Relaxed surfaces of CaSn2O5 (Cmcm)

Miller indices refer to the conventional cell with roughly a = 4.0 Å, b = 10.9 Å, c = 10.8 Å. A slab's termination, or an adsorbate's site, needn't be the most stable one. Unless it was free, the lattice is the bulk crystal's, which may come from another functional.

A (023) slab (8 Ca, 40 O and 16 Sn atoms), relaxed in r2SCAN:
64
Lattice="3.9507 0 0 1.9753 19.3892 0 0 0 26.4686" pbc="T T F"
O 3.951 3.235 7.452
O 1.975 9.739 7.65
O 3.951 6.406 7.98
Ca 1.975 7.484 8.121
O 1.975 0.908 8.223
O 1.975 13.49 8.483
Sn 3.951 1.609 8.587
Sn 1.975 11.249 8.748
Sn 3.951 4.659 8.887
O 3.951 11.931 8.96
Sn 3.951 14.025 9.024
Ca 3.951 18.258 9.149
O 3.951 15.976 9.315
O 1.975 5.03 9.52
O 1.975 19.14 9.821
O 3.951 2.902 10.057
O 1.975 7.852 10.373
O 1.975 10.865 10.763
O 3.951 13.938 10.995
O 3.951 5.523 11.184
Sn 1.975 6.002 11.357
Ca 3.951 11.787 11.486
O 3.951 18.046 11.539
Sn 3.951 15.848 11.612
O 1.975 16.428 11.706
Sn 1.975 9.07 11.937
Sn 1.975 18.679 11.863
Ca 3.951 3.352 12.155
O 3.951 9.582 12.421
O 3.951 1.161 12.582
O 1.975 4.208 12.896
O 1.975 7.285 12.901
O 3.951 12.231 13.567
O 3.951 15.308 13.573
O 1.975 18.355 13.887
O 1.975 9.934 14.048
Ca 1.975 16.164 14.313
Sn 3.951 10.446 14.531
Sn 3.951 0.837 14.606
O 3.951 3.088 14.762
O 1.975 1.47 14.929
Sn 1.975 3.668 14.857
Ca 1.975 7.729 14.983
Sn 3.951 13.513 15.111
O 1.975 13.993 15.284
O 1.975 5.577 15.474
O 3.951 8.65 15.706
O 3.951 11.664 16.095
O 1.975 16.613 16.412
O 3.951 0.376 16.648
O 3.951 14.485 16.949
O 1.975 3.539 17.154
Ca 1.975 1.258 17.319
Sn 1.975 5.491 17.445
O 1.975 7.585 17.509
Sn 1.975 14.857 17.582
Sn 3.951 8.267 17.721
Sn 1.975 17.907 17.881
O 3.951 6.025 17.985
O 3.951 18.608 18.245
Ca 3.951 12.031 18.348
O 1.975 13.11 18.489
O 3.951 9.777 18.819
O 1.975 16.281 19.016

A (001) slab (2 Ca, 10 O and 4 Sn atoms), relaxed in r2SCAN with the first 6 atoms held:
16
Lattice="3.9507 0 0 1.9753 5.3834 0 0 0 24.2351" pbc="T T F"
O 1.975 4.873 9.847
O 3.951 2.121 11.361
Ca 1.975 3.305 11.361
O 1.975 4.873 12.874
Sn 3.951 1.423 13.368
O 1.975 2.081 13.481
O 3.951 0.37 7.402
O 3.951 3.242 8.025
Sn 1.975 3.92 8.104
Sn 3.951 1.395 9.21
O 1.975 2.075 9.202
O 3.951 3.32 14.548
Sn 1.975 3.954 14.706
O 3.951 0.522 15.257
Ca 3.951 2.209 16.624
O 1.975 3.171 16.581

A (152) slab (12 Ca, 60 O and 24 Sn atoms), relaxed in r2SCAN:
96
Lattice="11.2486 0 0 -4.3109 11.3757 0 0 0 27.4333" pbc="T T F"
O 0.203 4.063 7.578
Ca 0.848 2.071 8.218
O 3.23 1.846 8.443
O -0.198 9.548 8.408
O 2.887 5.114 8.573
O -3.057 11.127 8.655
Sn -1.088 11.249 8.864
Sn 0.842 5.152 8.996
O 7.945 3.45 9.318
Sn 3.54 3.541 9.677
Ca 3.474 7.046 9.898
Ca 8.622 1.41 10.006
O 1.063 6.941 9.957
O 2.572 9.369 9.962
O -0.305 1.384 10.127
O 1.575 3.426 10.122
O 7.37 8.597 10.213
Sn 6.981 10.602 10.236
Sn 0.618 9.108 10.259
O 5.007 10.56 10.328
O -0.663 4.673 10.402
O -0.242 10.995 10.589
Sn 8.539 4.553 10.744
O 4.204 5.085 10.865
O 4.584 2.53 11.034
Sn 0.118 2.913 11.483
O -0.789 8.498 11.642
Sn 3.583 9.922 11.707
O 9.338 2.89 11.849
O 8.731 6.289 11.8
O 4.086 7.912 11.822
O 7.538 0.687 11.885
Sn -2.843 8.44 11.914
O -3.188 10.476 11.883
Ca 5.283 0.656 12.038
Ca -0.093 6.334 12.035
O 7.032 3.992 12.113
O 1.524 9.683 12.32
Sn 5.003 4.046 12.376
O 0.611 4.421 12.81
O 1.064 1.897 12.898
Sn 7.894 2.305 13.217
O 5.321 5.739 13.548
O 7.036 8.044 13.454
O 4.556 9.833 13.49
Sn 4.964 7.831 13.615
Ca 1.876 0.022 13.686
O 5.872 2.284 13.673
Ca 7.587 5.697 13.747
O 3.591 3.435 13.76
Sn 0.189 9.264 13.818
O 0.597 7.262 13.943
O -0.168 11.356 13.886
O -1.883 9.051 13.98
Sn 1.57 3.414 14.216
O 8.4 3.822 14.535
O 8.853 1.299 14.624
Sn 4.461 1.673 15.057
O 3.629 7.412 15.113
O 2.432 1.727 15.32
Ca 4.181 5.063 15.395
Ca 5.246 10.761 15.399
O 1.926 5.032 15.548
Sn -3.253 8.655 15.519
O 0.126 2.829 15.584
O 8.341 6.618 15.55
O 1.067 9.183 15.611
O -3.578 10.806 15.634
Sn 1.57 7.173 15.727
O 5.942 8.597 15.792
Sn 9.346 2.806 15.95
O 4.88 3.189 16.399
O 5.26 0.634 16.568
Sn 0.925 1.166 16.689
O 5.395 6.1 16.844
O 10.127 1.046 17.032
O 0.146 6.535 17.105
Sn -1.829 6.493 17.198
Sn 4.535 7.986 17.174
O -2.217 8.498 17.22
O 7.889 2.293 17.312
O -1.48 4.335 17.306
Ca 0.842 4.309 17.427
O 2.581 7.726 17.472
Ca 1.679 10.049 17.535
O 4.09 10.154 17.476
Sn 5.923 2.179 17.756
O 1.519 2.269 18.115
Sn 8.621 0.567 18.438
Sn 6.241 5.846 18.569
O 8.21 5.968 18.778
O 6.577 0.605 18.861
O 6.234 3.873 18.99
O 5.351 7.546 19.026
Ca 8.616 3.649 19.215
O 9.261 1.656 19.856

A (131) slab (8 Ca, 40 O and 16 Sn atoms), relaxed in r2SCAN:
64
Lattice="8.0062 0 0 2.9242 11.0528 0 0 0 25.1619" pbc="T T F"
O 8.275 4.229 7.539
O 3.719 2.394 7.811
O 3.043 5.565 7.836
O 7.717 9.77 7.916
Ca 1.242 2.333 8.182
Sn 3.996 0.48 8.375
O 2.089 0.206 8.628
Sn 9.154 5.478 8.674
Ca 3.74 7.619 8.838
Sn 4.079 4.152 8.879
O 2.74 9.836 8.91
O 9.398 7.376 9.404
Sn 8.908 9.54 9.584
O 2.254 3.914 9.733
O 4.892 5.831 9.736
O 5.197 0.386 9.887
O 5.463 3.332 10.054
O 0.647 1.751 10.358
O 8.022 5.026 10.403
O 4.766 8.721 10.439
Sn 4.015 10.666 10.353
Ca 6.509 1.625 11.041
Sn 6.09 4.986 11.115
O 7.952 9.077 11.348
Sn 1.168 3.489 11.443
O 10.237 10.434 11.413
Ca 8.841 6.941 11.736
O 5.4 10.8 11.825
O 6.542 6.779 12.043
Sn 5.999 8.845 12.008
O 7.31 3.446 12.342
O 1.917 5.174 12.395
O 2.399 2.687 12.767
O 5.012 4.415 12.82
O 5.779 1.081 13.119
Sn 9.247 10.068 13.154
O 9.846 8.113 13.337
Ca 3.481 0.92 13.426
Sn 3.148 4.372 13.719
O 5.009 8.479 13.749
O 7.294 9.837 13.814
Sn 6.232 2.875 14.047
Ca 5.813 6.236 14.12
O 10.48 10.192 14.723
O 4.299 2.834 14.759
O 3.668 6.11 14.804
Sn 3.225 8.247 14.809
O 6.859 4.528 15.108
O 7.125 7.475 15.275
O 7.43 2.029 15.426
O 2.062 3.946 15.429
Sn 6.338 9.373 15.578
O 2.924 0.484 15.758
Ca 0.576 0.241 16.324
Sn 8.243 3.709 16.283
O 4.5 9.077 16.252
Sn 3.168 2.382 16.488
O 2.227 7.654 16.534
Sn 8.326 7.381 16.787
Ca 3.074 5.527 16.98
O 7.529 9.143 17.246
O 1.272 2.295 17.326
O 8.603 5.466 17.351
O 4.047 3.631 17.623

A (021) slab (6 Ca, 30 O and 12 Sn atoms), relaxed in r2SCAN:
48
Lattice="3.9507 0 0 1.9753 12.0037 0 0 0 29.5898" pbc="T T F"
O 1.975 8.252 7.574
Ca 1.975 10.407 8.168
O 3.951 0.726 8.418
O 1.975 3.123 8.894
Sn 1.975 1.106 9.06
Sn 1.975 7.37 9.246
O 3.951 10.96 9.207
O 3.951 7.674 9.818
O 1.975 9.267 10.33
O 1.975 5.767 10.536
Sn 1.975 3.608 10.827
Sn 3.951 9.619 10.847
O 1.975 1.561 10.988
O 3.951 3.867 11.523
Ca 3.951 6.272 11.733
O 3.951 10.914 12.346
O 3.951 8.352 12.474
Ca 1.975 0.972 13.067
O 1.975 3.419 13.144
Sn 3.951 3.602 13.797
O 3.951 5.653 13.824
Sn 3.951 9.656 13.977
O 3.951 1.499 14.103
O 1.975 10.055 14.5
O 3.951 11.606 15.089
O 3.951 8.159 15.487
Sn 0 0.001 15.613
O 3.951 4.004 15.766
Sn 3.951 6.055 15.793
O 1.975 6.238 16.446
Ca 1.975 8.685 16.523
O 3.951 1.306 17.116
O 1.975 10.747 17.243
Ca 3.951 3.385 17.856
O 3.951 5.79 18.067
O 1.975 8.097 18.601
Sn 3.951 0.038 18.742
Sn 1.975 6.049 18.763
O 1.975 3.89 19.053
O 1.975 0.391 19.26
O 3.951 1.983 19.772
Sn 1.975 2.288 20.344
O 1.975 10.701 20.383
Sn 1.975 8.551 20.53
O 1.975 6.534 20.696
O 3.951 8.932 21.172
Ca 3.951 11.254 21.421
O 1.975 1.405 22.016

A (001) slab (4 Ca, 20 O and 8 Sn atoms), relaxed in r2SCAN:
32
Lattice="3.9507 0 0 0 10.7669 0 0 0 25.7488" pbc="T T F"
Ca 0 8.616 7.611
O 1.975 7.716 7.708
O 1.975 4.853 8.937
O 0 10.362 8.955
Sn 1.975 6.77 9.478
O 1.975 2.007 9.583
Sn 0 1.412 9.735
O 0 7.506 9.72
O 0 3.242 10.745
Sn 1.975 3.964 10.734
O 1.975 8.759 10.82
Sn 0 9.291 10.921
O 1.975 5.879 11.33
O 0 0.435 11.461
O 1.975 3.24 12.79
Ca 1.975 7.467 12.827
Ca 0 2.084 12.921
O 0 8.624 12.959
O 1.975 5.818 14.288
O 0 0.496 14.418
Sn 1.975 3.907 14.828
O 0 3.376 14.929
O 1.975 8.625 15.004
Sn 0 9.347 15.014
O 1.975 2.123 16.029
Sn 1.975 6.795 16.014
O 0 7.39 16.166
Sn 0 1.387 16.27
O 1.975 4.978 16.794
O 0 10.237 16.812
O 0 2.333 18.041
Ca 1.975 3.233 18.138

A (011) slab (6 Ca, 30 O and 12 Sn atoms), relaxed in r2SCAN:
48
Lattice="3.9507 0 0 0 15.1998 0 0 0 27.2258" pbc="T T F"
O 0 11.118 7.653
Ca 1.975 12.162 8.185
O 1.975 14.441 8.168
Sn 0 9.378 8.537
O 0 7.488 8.703
O 1.975 9.714 9.078
Sn 1.975 0.526 9.528
O 1.975 2.727 9.836
O 0 1.126 9.887
Sn 0 3.143 10.471
O 1.975 12.041 10.465
O 0 9.624 10.766
Ca 0 7.169 10.869
Sn 1.975 10.012 11.124
O 0 4.945 11.227
O 1.975 14.912 11.412
O 1.975 7.942 11.955
Sn 1.975 12.938 12.218
Ca 0 0.443 12.274
O 0 2.629 12.395
O 1.975 11.001 12.838
O 0 13.32 12.79
Sn 0 4.391 13.38
O 1.975 4.936 13.605
O 0 6.558 13.62
Sn 1.975 7.103 13.846
O 0 0.493 14.387
O 1.975 13.373 14.435
O 1.975 8.865 14.83
Ca 1.975 11.051 14.952
Sn 0 13.756 15.008
O 0 3.552 15.271
O 0 11.781 15.813
O 1.975 6.549 15.999
Sn 0 1.482 16.101
Ca 1.975 4.325 16.357
O 1.975 1.87 16.46
Sn 1.975 8.351 16.755
O 0 14.653 16.761
O 1.975 10.368 17.339
O 0 8.767 17.39
Sn 0 10.968 17.698
O 0 1.78 18.148
O 1.975 4.006 18.523
Sn 1.975 2.116 18.689
Ca 0 14.532 19.041
O 0 12.253 19.057
O 1.975 0.376 19.573

A (100) slab (12 Ca, 60 O and 24 Sn atoms), relaxed in r2SCAN:
96
Lattice="10.7288 0 0 0 10.7669 0 0 0 24.8967" pbc="T T F"
Ca 8.047 2.17 7.302
Ca 2.682 8.597 7.302
O 6.526 0.513 7.388
O 9.567 0.513 7.388
O 1.162 10.254 7.388
O 4.203 10.254 7.388
O 2.682 2.087 7.488
O 5.811 3.098 7.499
O 10.283 3.098 7.499
O 0.446 7.669 7.499
O 4.918 7.669 7.499
O 8.047 8.68 7.488
Sn 0.727 1.418 7.674
Sn 4.637 1.418 7.674
Sn 6.091 9.349 7.674
Sn 10.002 9.349 7.674
O 8.047 3.247 9.323
O 2.682 7.519 9.323
Sn 6.008 3.935 9.381
Sn 10.085 3.935 9.381
O 1.173 4.895 9.397
O 4.191 4.895 9.397
O 6.538 5.872 9.397
O 9.556 5.872 9.397
Sn 0.643 6.832 9.381
Sn 4.721 6.832 9.381
Ca 2.682 3.323 9.543
Ca 8.047 7.444 9.543
O 0.672 1.975 9.6
O 4.692 1.975 9.6
O 6.036 8.792 9.6
O 10.057 8.792 9.6
Ca 8.047 2.083 11.337
Ca 2.682 8.684 11.337
O 5.921 3.295 11.385
O 10.172 3.295 11.385
O 0.557 7.472 11.385
O 4.808 7.472 11.385
O 6.528 0.534 11.565
O 9.566 0.534 11.565
Sn 0.702 1.404 11.569
Sn 4.662 1.404 11.569
O 2.682 2.136 11.575
O 8.047 8.631 11.575
Sn 6.067 9.363 11.569
Sn 10.027 9.363 11.569
O 1.163 10.233 11.565
O 4.201 10.233 11.565
O 8.047 3.248 13.322
Sn 6.067 3.979 13.328
Sn 10.027 3.979 13.328
O 1.163 4.85 13.331
O 4.201 4.85 13.331
O 6.528 5.917 13.331
O 9.566 5.917 13.331
Sn 0.702 6.788 13.328
Sn 4.662 6.788 13.328
O 2.682 7.519 13.322
O 0.557 2.089 13.512
O 4.808 2.089 13.512
O 5.921 8.678 13.512
O 10.172 8.678 13.512
Ca 2.682 3.3 13.56
Ca 8.047 7.467 13.56
O 6.036 3.409 15.297
O 10.057 3.409 15.297
O 0.672 7.358 15.297
O 4.692 7.358 15.297
Ca 8.047 2.061 15.354
Ca 2.682 8.706 15.354
O 6.538 0.488 15.499
O 9.556 0.488 15.499
Sn 0.643 1.449 15.516
Sn 4.721 1.449 15.516
Sn 6.008 9.318 15.516
Sn 10.085 9.318 15.516
O 1.173 10.279 15.499
O 4.191 10.279 15.499
O 2.682 2.136 15.573
O 8.047 8.631 15.573
Sn 6.091 3.965 17.222
Sn 10.002 3.965 17.222
Sn 0.727 6.801 17.222
Sn 4.637 6.801 17.222
O 0.446 2.285 17.397
O 4.918 2.285 17.397
O 8.047 3.297 17.409
O 2.682 7.47 17.409
O 5.811 8.482 17.397
O 10.283 8.482 17.397
O 1.162 4.871 17.509
O 4.203 4.871 17.509
O 6.526 5.896 17.509
O 9.567 5.896 17.509
Ca 2.682 3.214 17.594
Ca 8.047 7.553 17.594

A (151) slab (12 Ca, 60 O and 24 Sn atoms), relaxed in r2SCAN:
96
Lattice="11.2486 0 0 3.4688 10.8942 0 0 0 27.5764" pbc="T T F"
O 11.51 4.323 7.483
Ca 0.891 2.42 8.41
O 2.886 5.588 8.408
O 7.819 0.449 8.726
O 3.434 2.392 8.662
Sn 12.1 5.611 8.743
O 13.984 9.814 9.045
O 1.578 0.376 9.285
O 7.817 4.128 9.339
O 7.727 9.564 9.272
Sn 3.517 0.518 9.379
Ca 3.518 7.641 9.393
O 12.248 7.593 9.386
Sn 12.023 9.751 9.461
Sn 3.577 4.177 9.711
Ca 8.479 2.092 10.093
O 1.584 4.041 10.106
O 10.571 5.362 10.165
O 10.884 2.023 10.372
Sn 8.516 5.346 10.602
O 4.253 5.877 10.65
Sn 3.593 10.807 10.676
O 10.478 9.49 10.904
O 4.201 8.835 11.125
O 4.268 0.455 11.164
O 4.582 3.389 11.241
Sn 8.441 9.407 11.193
O 12.811 10.651 11.224
O 8.715 7.267 11.318
Sn 11.341 3.753 11.501
Ca 11.104 7.257 11.496
O 9.341 3.891 11.92
O 7.064 5.043 12.088
Sn 5.031 5.094 12.32
O 7.628 1.694 12.372
O 1.013 0.089 12.487
Ca 5.371 1.725 12.485
O 11.881 5.494 12.545
O 7.058 9.146 12.726
Sn 11.414 10.502 12.708
Sn 4.973 9.038 12.951
O 0.969 3.028 13.123
O 11.884 8.516 13.097
O 9.376 10.302 13.096
O 5.32 6.958 13.234
Sn 7.96 3.52 13.416
Ca 7.621 6.964 13.452
O 3.559 4.686 13.731
O 5.905 3.583 13.846
Ca 1.843 1.305 14.125
Sn 12.753 4.749 14.16
O 4.144 1.311 14.342
O 8.495 5.241 14.454
O 3.557 8.861 14.48
O 12.297 10.647 14.479
Sn 7.959 10.125 14.626
Sn 12.767 8.661 14.868
O 5.875 10.017 14.85
O 8.831 2.775 15.031
Ca 4.093 6.544 15.091
O 8.451 8.18 15.09
O 13.084 6.575 15.205
Sn 4.433 3.175 15.256
O 2.4 3.225 15.488
O 11.372 4.378 15.656
Ca 9.609 1.012 16.08
Sn 9.371 4.516 16.075
O 0.748 1.002 16.259
O 4.881 4.88 16.335
O 5.196 7.814 16.412
O 11.37 8.512 16.352
Sn 4.492 9.756 16.383
O 8.731 10.328 16.452
O 13.703 9.673 16.672
O 5.21 2.392 16.927
Sn 9.34 8.356 16.9
Sn 0.948 2.923 16.975
O 9.829 6.246 17.204
O 10.142 2.907 17.412
O 7.88 4.228 17.471
Ca 12.234 6.177 17.483
Sn 5.886 4.092 17.865
Sn 12.159 9.412 18.116
Ca 5.946 0.628 18.183
O 8.464 0.675 18.191
O 1.647 4.141 18.237
Sn 5.946 7.751 18.197
O 7.886 7.893 18.291
O 5.205 9.599 18.304
O 10.197 9.349 18.531
Sn 8.613 2.658 18.833
O 12.893 7.82 18.85
O 6.03 5.876 18.914
O 6.578 2.681 19.169
Ca 8.573 5.849 19.166
O 9.202 3.946 20.093
